Relaxed surfaces of Ca2CeLiS3Se (Pnma)

Miller indices refer to the conventional cell with roughly a = 8.2 Å, b = 8.1 Å, c = 11.3 Å. A slab's termination, or an adsorbate's site, needn't be the most stable one. Unless it was free, the lattice is the bulk crystal's, which may come from another functional.

A (110) slab (16 Ca, 8 Ce, 8 Li, 24 S and 8 Se atoms, net moment 8 μB), relaxed in r2SCAN with the first 32 atoms held:
64
Lattice="11.3679 0 0 0 11.6131 0 0 0 24.84" pbc="T T F"
Li 2.889 7.512 10.693
Ca 5.677 4.371 10.935
Ce 8.521 7.262 10.939
S 8.533 10.123 10.89
Ca 0.007 10.17 10.927
Ce 2.837 1.395 10.998
Se 5.798 1.419 10.975
S 11.335 1.41 10.983
S 2.835 4.25 10.956
Ca 11.361 4.286 11.003
S 8.519 4.407 10.982
Se 0.114 7.238 10.963
S 5.651 7.246 10.954
S 2.849 10.146 11.047
Ca 5.691 10.1 11.011
Li 8.573 1.144 11.244
Li 2.795 4.556 13.596
Ca 0.007 1.414 13.837
Ce 8.531 4.305 13.842
Ca 5.677 7.213 13.829
S 8.519 7.167 13.793
S 2.849 1.293 13.858
Ca 5.691 1.329 13.905
S 8.533 1.45 13.884
S 0.033 4.289 13.857
Se 5.57 4.281 13.865
Ca 11.361 7.143 13.913
Ce 2.847 10.051 13.901
S 5.717 10.067 13.886
Se 11.254 10.075 13.877
S 2.835 7.19 13.95
Li 8.479 9.8 14.147
S 8.534 1.424 7.993
Se 11.286 4.369 8.01
Se 5.59 10.179 8.009
Ca 5.733 1.526 8.107
S 5.671 4.379 8.111
Ca 0.033 7.336 8.1
S 2.851 7.255 8.122
S 8.529 7.439 8.111
S 0.02 10.188 8.103
Ce 8.543 10.269 8.115
Ca 11.335 1.43 8.175
S 2.841 1.607 8.167
Ce 2.852 4.437 8.19
Ca 5.67 7.241 8.158
Li 2.841 9.812 8.424
Li 8.55 3.892 8.476
Li 2.818 1.807 16.364
Li 8.527 7.501 16.415
S 5.697 1.32 16.729
Ce 8.515 1.263 16.65
S 8.527 4.092 16.673
Ca 5.635 4.174 16.733
Ca 0.032 4.269 16.665
Ce 2.825 7.044 16.725
S 11.348 7.125 16.736
S 2.838 9.874 16.729
Ca 11.335 9.976 16.74
Ca 5.697 10.072 16.682
S 8.517 10.058 16.718
Se 0.082 1.331 16.83
S 2.834 4.276 16.847
Se 5.778 7.134 16.831

A (001) slab (8 Ca, 4 Ce, 4 Li, 12 S and 4 Se atoms, net moment 4 μB), relaxed in r2SCAN with the first 16 atoms held:
32
Lattice="8.1359 0 0 0 8.2869 0 0 0 24.267" pbc="T T F"
Ce 6.102 4.101 10.741
Li 2.034 4.537 10.699
S 4.132 6.168 10.739
S 8.071 6.168 10.739
Li 2.034 0.394 10.793
S 4.132 2.025 10.753
S 8.071 2.025 10.753
Ce 6.102 8.244 10.752
Se 2.034 4.152 13.474
S 2.034 0.02 13.555
Ca 4.073 2.017 13.595
Ca 8.13 2.017 13.595
Ca 0.006 6.269 13.581
Ca 4.062 6.269 13.581
S 6.102 8.266 13.621
Se 6.102 4.135 13.702
Se 2.034 0.024 7.792
Se 6.102 0.001 7.763
S 6.102 4.14 7.889
S 2.034 4.169 7.95
Ca 0.078 2.14 7.983
Ca 3.99 2.14 7.983
Ca 0.075 6.171 7.973
Ca 3.993 6.171 7.973
Li 6.102 7.556 16.119
Li 6.102 3.353 16.21
Ce 2.034 0.078 16.374
S 0.123 2.15 16.414
S 3.945 2.15 16.414
Ce 2.034 4.228 16.385
S 0.119 6.312 16.396
S 3.949 6.312 16.396

A (011) slab (16 Ca, 8 Ce, 8 Li, 24 S and 8 Se atoms, net moment 8 μB), relaxed in r2SCAN with the first 24 atoms held:
64
Lattice="8.2869 0 0 0 13.9793 0 0 0 28.8111" pbc="T T F"
S 2.119 4.722 12.703
S 6.262 4.711 12.695
S 2.025 11.711 12.703
S 6.168 11.7 12.695
S 8.266 1.211 12.771
Se 4.135 1.277 12.818
S 4.164 8.2 12.771
Se 0.008 8.266 12.818
Ca 2.017 0.009 14.405
Li 3.75 3.533 14.433
Li 7.893 3.457 14.378
Ca 2.126 6.999 14.405
Ca 6.161 6.981 14.406
Li 4.537 10.446 14.378
Li 0.394 10.523 14.433
Ca 6.269 13.97 14.406
Se 8.278 5.713 15.993
S 4.123 5.779 16.04
Se 4.152 12.703 15.993
S 0.02 12.769 16.04
S 2.119 2.279 16.116
S 6.262 2.268 16.108
S 2.025 9.269 16.116
S 6.168 9.258 16.108
Ca 6.238 4.645 8.142
Ca 6.192 11.634 8.142
Li 0.052 1.188 8.759
Li 4.091 8.178 8.759
Se 4.162 3.467 9.346
Se 8.268 10.457 9.346
S 6.273 0.001 9.393
S 8.224 3.483 9.425
S 6.158 6.991 9.393
S 4.206 10.473 9.425
S 1.962 0.08 9.589
S 2.181 7.07 9.589
Ce 0.096 5.888 11.036
Ce 4.047 12.878 11.036
Ca 2.039 2.398 11.081
Ca 6.229 2.374 11.145
Ce 4.149 5.819 11.137
Ca 2.104 9.388 11.081
Ca 6.201 9.364 11.145
Ce 8.281 12.808 11.137
Ce 0.005 1.171 17.674
Ca 2.086 4.615 17.666
Ca 6.183 4.592 17.731
Ce 4.138 8.161 17.674
Ca 2.058 11.605 17.666
Ca 6.248 11.581 17.731
Ce 4.24 1.101 17.775
Ce 8.191 8.091 17.775
S 6.105 6.91 19.222
S 6.325 13.899 19.222
S 4.081 3.507 19.386
S 2.129 6.988 19.419
S 0.063 10.497 19.386
S 2.014 13.978 19.419
Se 0.019 3.522 19.465
Se 4.125 10.512 19.465
Li 4.196 5.801 20.052
Li 8.235 12.791 20.052
Ca 2.095 2.345 20.669
Ca 2.049 9.335 20.669

A (210) slab (24 Ca, 12 Ce, 12 Li, 36 S and 12 Se atoms, net moment 12 μB), relaxed in r2SCAN with the first 40 atoms held:
96
Lattice="11.3679 0 0 0 18.2604 0 0 0 28.4876" pbc="T T F"
S 8.519 0.904 12.327
Ca 5.677 0.96 12.347
S 8.533 10.034 12.327
Ca 0.007 10.09 12.347
Ca 11.361 0.921 12.449
Ca 5.691 10.051 12.449
S 2.835 0.976 12.469
S 2.849 10.106 12.469
Li 2.889 7.496 12.97
Li 2.795 16.627 12.97
Se 0.114 7.322 13.313
S 5.651 7.327 13.303
Ce 8.521 7.337 13.283
S 0.033 16.457 13.303
Se 5.57 16.452 13.313
Ce 8.531 16.467 13.283
Ca 5.677 4.595 14.198
S 8.519 4.644 14.231
Ca 0.007 13.725 14.198
S 8.533 13.774 14.231
S 2.835 4.486 14.256
Ca 11.361 4.536 14.29
S 2.849 13.617 14.256
Ca 5.691 13.666 14.29
Ce 2.837 1.793 15.205
Se 5.798 1.809 15.174
S 11.335 1.803 15.185
Ce 2.847 10.923 15.205
S 5.717 10.933 15.185
Se 11.254 10.939 15.174
Li 8.573 1.634 15.518
Li 8.479 10.764 15.518
Ca 5.677 8.21 16.039
S 8.519 8.154 16.019
Ca 0.007 17.34 16.039
S 8.533 17.284 16.019
Ca 11.361 8.17 16.141
Ca 5.691 17.301 16.141
S 2.835 8.226 16.161
S 2.849 17.356 16.161
Se 11.345 14.612 7.82
S 5.591 14.568 7.91
Ce 2.864 14.59 7.954
Li 8.668 14.28 8.447
S 8.545 11.844 8.745
Ca 5.738 11.933 8.749
Ca 11.337 11.877 8.835
S 2.836 12.016 8.779
Se 5.587 9.123 9.58
S 0.025 9.168 9.669
Ce 8.545 9.236 9.69
Li 2.838 8.911 10.107
Ca 5.809 15.383 10.506
S 2.837 15.507 10.536
S 2.849 6.402 10.622
Ca 0.035 6.478 10.579
S 8.528 6.555 10.558
Ca 11.282 15.362 10.595
Ca 5.667 6.4 10.665
S 8.55 15.368 10.657
Li 8.576 12.855 11.329
Se 11.297 3.641 11.422
S 5.651 3.67 11.517
S 0.002 12.769 11.523
Ce 2.838 12.799 11.53
Se 5.776 12.75 11.529
Ce 2.849 3.774 11.61
Li 8.532 3.333 12.027
Li 2.836 14.927 16.46
Ce 8.519 14.486 16.878
Se 5.592 5.51 16.959
Ce 8.53 5.462 16.957
S 11.366 5.492 16.965
S 5.717 14.59 16.971
Se 0.071 14.62 17.065
Li 2.792 5.405 17.159
S 2.818 2.893 17.831
Ca 5.701 11.86 17.822
Ca 0.085 2.899 17.893
S 2.84 11.705 17.929
Ca 11.333 11.782 17.909
S 8.519 11.858 17.865
S 8.531 2.753 17.952
Ca 5.559 2.877 17.982
Li 8.53 9.349 18.381
Ce 2.823 9.025 18.798
S 11.343 9.092 18.819
Se 5.781 9.138 18.907
S 8.532 6.244 19.708
Ca 5.63 6.327 19.739
Ca 0.031 6.384 19.652
S 2.823 6.417 19.743
Li 2.699 3.98 20.04
Ce 8.504 3.67 20.534
S 5.777 3.693 20.578
Se 0.023 3.648 20.668

A (210) slab (40 Ca, 20 Ce, 20 Li, 60 S and 20 Se atoms, net moment 20 μB), relaxed in r2SCAN with the first 40 atoms held:
160
Lattice="11.3679 0 0 0 18.2604 0 0 0 35.872" pbc="T T F"
Ca 5.677 8.21 16.039
S 8.519 8.154 16.019
Ca 0.007 17.34 16.039
S 8.533 17.284 16.019
Ca 11.361 8.17 16.141
Ca 5.691 17.301 16.141
S 2.835 8.226 16.161
S 2.849 17.356 16.161
Li 2.795 5.616 16.662
Li 2.889 14.746 16.662
S 0.033 5.447 16.995
Se 5.57 5.441 17.005
Ce 8.531 5.457 16.975
Se 0.114 14.571 17.005
S 5.651 14.577 16.995
Ce 8.521 14.587 16.975
S 2.849 2.606 17.949
Ca 0.007 2.714 17.89
S 8.533 2.763 17.923
S 2.835 11.736 17.949
Ca 5.677 11.845 17.89
S 8.519 11.894 17.923
Ca 5.691 2.655 17.982
Ca 11.361 11.785 17.982
Ce 2.837 9.043 18.897
Se 5.798 9.058 18.867
S 11.335 9.053 18.877
Ce 2.847 18.173 18.897
S 5.717 18.183 18.877
Se 11.254 18.189 18.867
Li 8.573 8.884 19.21
Li 8.479 18.014 19.21
Ca 0.007 6.329 19.731
S 8.533 6.274 19.711
S 8.519 15.404 19.711
Ca 5.677 15.459 19.731
Ca 5.691 6.29 19.833
Ca 11.361 15.42 19.833
S 2.849 6.346 19.853
S 2.835 15.476 19.853
Se 11.346 14.544 7.785
Ce 2.865 14.507 7.926
S 5.592 14.5 7.873
Li 8.672 14.231 8.417
S 8.55 11.802 8.759
S 2.841 11.947 8.79
Ca 5.748 11.889 8.76
Ca 11.339 11.834 8.851
Se 5.596 9.082 9.576
S 0.023 9.135 9.691
Ce 8.549 9.194 9.695
Li 2.831 8.902 10.151
S 2.837 15.449 10.494
Ca 5.789 15.354 10.46
S 2.854 6.385 10.634
Ca 0.041 6.478 10.598
S 8.533 6.504 10.564
Ca 11.299 15.337 10.55
S 8.549 15.395 10.596
Ca 5.671 6.398 10.674
Se 11.294 3.657 11.409
Li 8.573 12.878 11.365
S 5.673 3.7 11.523
Ce 2.838 12.745 11.541
Se 5.782 12.72 11.538
S 11.361 12.745 11.528
Ce 2.856 3.768 11.573
Li 8.543 3.455 12.009
S 8.521 9.968 12.338
S 2.839 1.038 12.426
Ca 5.693 9.977 12.445
Ca 11.349 10.049 12.381
S 8.536 0.983 12.54
Ca 11.306 1.016 12.549
Ca 5.768 1.09 12.475
S 2.845 10.039 12.468
Li 2.797 16.711 12.839
Li 2.889 7.322 13.08
S 0.064 16.504 13.18
Se 5.557 16.503 13.183
Ce 8.541 16.499 13.192
S 5.649 7.293 13.336
Ce 8.518 7.295 13.293
Se 0.112 7.291 13.355
S 2.831 4.501 14.243
Ca 5.687 4.593 14.213
S 2.85 13.608 14.245
Ca 11.352 13.732 14.197
Ca 11.349 4.523 14.281
S 8.525 4.611 14.255
Ca 5.713 13.676 14.292
S 8.532 13.818 14.256
Li 8.562 1.519 15.116
Ce 2.836 1.779 15.21
Se 5.779 1.818 15.216
S 11.359 1.807 15.201
Ce 2.852 10.926 15.231
S 5.716 10.928 15.18
Se 11.254 10.941 15.18
Li 8.473 10.78 15.495
Li 2.895 3.72 20.377
Ce 8.516 3.573 20.641
Se 0.114 3.559 20.692
S 5.652 3.571 20.692
S 0.009 12.692 20.671
Se 5.589 12.682 20.656
Ce 8.532 12.721 20.662
Li 2.806 12.98 20.756
S 2.836 0.681 21.616
Ca 5.655 0.824 21.58
S 8.518 0.892 21.627
S 2.843 9.889 21.617
Ca 0.019 9.976 21.591
S 8.537 9.998 21.629
Ca 0.016 0.768 21.675
Ca 5.681 9.907 21.659
S 5.719 7.206 22.536
Se 11.256 7.209 22.517
Ce 2.85 7.205 22.579
Ce 2.827 16.261 22.68
Se 5.811 16.257 22.689
S 11.304 16.256 22.692
Li 8.479 7.178 22.792
Li 8.571 16.049 23.033
Ca 0.062 13.484 23.323
S 2.831 13.517 23.332
Ca 5.675 4.523 23.427
S 8.523 4.461 23.404
Ca 5.6 13.41 23.397
S 8.529 13.462 23.446
Ca 0.019 4.45 23.491
S 2.847 4.532 23.534
Li 2.825 11.045 23.863
S 0.007 1.754 24.344
Se 5.586 1.78 24.334
Ce 8.53 1.755 24.331
Ce 8.512 10.732 24.299
S 5.695 10.8 24.349
Li 2.795 1.621 24.507
Se 0.073 10.843 24.463
Ca 5.696 8.102 25.198
S 8.514 8.115 25.238
S 2.835 7.995 25.308
Ca 11.326 8.022 25.274
Ca 0.069 17.423 25.322
S 2.819 17.365 25.276
S 8.531 17.311 25.378
Ca 5.579 17.406 25.412
Li 8.537 5.598 25.721
Ce 2.819 5.305 26.177
S 11.345 5.364 26.181
Se 5.772 5.418 26.296
Ca 0.029 2.666 27.021
Ca 5.62 2.611 27.112
S 8.527 2.553 27.082
S 2.818 2.698 27.113
Li 2.696 0.268 27.455
Ce 8.503 18.253 27.946
S 5.776 0 27.999
Se 0.022 18.216 28.087
